Relaxed crystal structures

Eu3Pt13B2 (P6/mmm), relaxed in r2SCAN+rVV10:
{"group": "P6/mmm", "cell": {"a": 5.439, "c": 11.896}, "sites": [["Eu", "1a", 0, 0, 0], ["Eu", "2e", 0, 0, 0.3278], ["Pt", "3g", 0.5, 0, 0.5], ["Pt", "4h", "1/3", "2/3", 0.3179], ["Pt", "6i", 0.5, 0, 0.1282], ["B", "2c", "1/3", "2/3", 0]]}

Gd2AgSi3 (Imm2), relaxed in r2SCAN+rVV10:
{"group": "Imm2", "cell": {"a": 3.982, "b": 4.224, "c": 14.3}, "sites": [["Gd", "2a", 0, 0, 0], ["Gd", "2b", 0, 0.5, 0.2668], ["Ag", "2a", 0, 0, 0.595], ["Si", "2a", 0, 0, 0.4263], ["Si", "2b", 0, 0.5, 0.6774], ["Si", "2b", 0, 0.5, 0.8385]]}

Gd2AgSi3 (Fddd), relaxed in r2SCAN+rVV10:
{"group": "Fddd", "origin": 2, "cell": {"a": 8.221, "b": 14.26, "c": 16.413}, "sites": [["Gd", "16g", 0.125, 0.125, 0.0029], ["Gd", "16g", 0.125, 0.125, 0.5003], ["Ag", "16f", 0.125, 0.4577, 0.125], ["Si", "16f", 0.125, 0.2887, 0.125], ["Si", "32h", 0.3711, 0.2068, 0.1284]]}

Cu2GeO4 (I41/amd), relaxed in r2SCAN+rVV10:
{"group": "I4_1/amd", "origin": 2, "cell": {"a": 5.56, "c": 9.575}, "sites": [["Cu", "8c", 0, 0, 0], ["Ge", "4b", 0, 0.25, 0.375], ["O", "16h", 0, 0.0087, 0.7328]]}

EuNi4As2 (P42/mnm), relaxed in r2SCAN+rVV10:
{"group": "P4_2/mnm", "cell": {"a": 7.317, "c": 3.697}, "sites": [["Eu", "2a", 0, 0, 0], ["Ni", "8i", 0.152, 0.5854, 0], ["As", "4f", 0.2794, 0.2794, 0]]}

Fe8Al3 (R-3m), relaxed in r2SCAN+rVV10:
{"group": "R-3m", "cell": {"a": 4.082, "c": 27.531}, "sites": [["Fe", "6c", 0, 0, 0.0904], ["Fe", "6c", 0, 0, 0.1783], ["Fe", "6c", 0, 0, 0.2726], ["Fe", "6c", 0, 0, 0.3626], ["Al", "3a", 0, 0, 0], ["Al", "6c", 0, 0, 0.4523]]}

Fe8Al3 (R-3m), relaxed in r2SCAN+rVV10:
{"group": "R-3m", "cell": {"a": 4.082, "c": 55.146}, "sites": [["Fe", "3a", 0, 0, 0], ["Fe", "3b", 0, 0, 0.5], ["Fe", "6c", 0, 0, 0.0454], ["Fe", "6c", 0, 0, 0.091], ["Fe", "6c", 0, 0, 0.1818], ["Fe", "6c", 0, 0, 0.2272], ["Fe", "6c", 0, 0, 0.2721], ["Fe", "6c", 0, 0, 0.3635], ["Fe", "6c", 0, 0, 0.4547], ["Al", "6c", 0, 0, 0.1364], ["Al", "6c", 0, 0, 0.3171], ["Al", "6c", 0, 0, 0.4093]]}

Fe8Al3 (R-3m), relaxed in PBEsol:
{"group": "R-3m", "cell": {"a": 4.015, "c": 27.158}, "sites": [["Fe", "6c", 0, 0, 0.0902], ["Fe", "6c", 0, 0, 0.1782], ["Fe", "6c", 0, 0, 0.273], ["Fe", "6c", 0, 0, 0.3625], ["Al", "3a", 0, 0, 0], ["Al", "6c", 0, 0, 0.4517]]}

Fe8Al3 (R-3m), relaxed in PBEsol:
{"group": "R-3m", "cell": {"a": 3.996, "c": 53.93}, "sites": [["Fe", "3a", 0, 0, 0], ["Fe", "3b", 0, 0, 0.5], ["Fe", "6c", 0, 0, 0.0454], ["Fe", "6c", 0, 0, 0.0908], ["Fe", "6c", 0, 0, 0.1818], ["Fe", "6c", 0, 0, 0.2273], ["Fe", "6c", 0, 0, 0.2728], ["Fe", "6c", 0, 0, 0.3642], ["Fe", "6c", 0, 0, 0.4546], ["Al", "6c", 0, 0, 0.1363], ["Al", "6c", 0, 0, 0.318], ["Al", "6c", 0, 0, 0.4092]]}
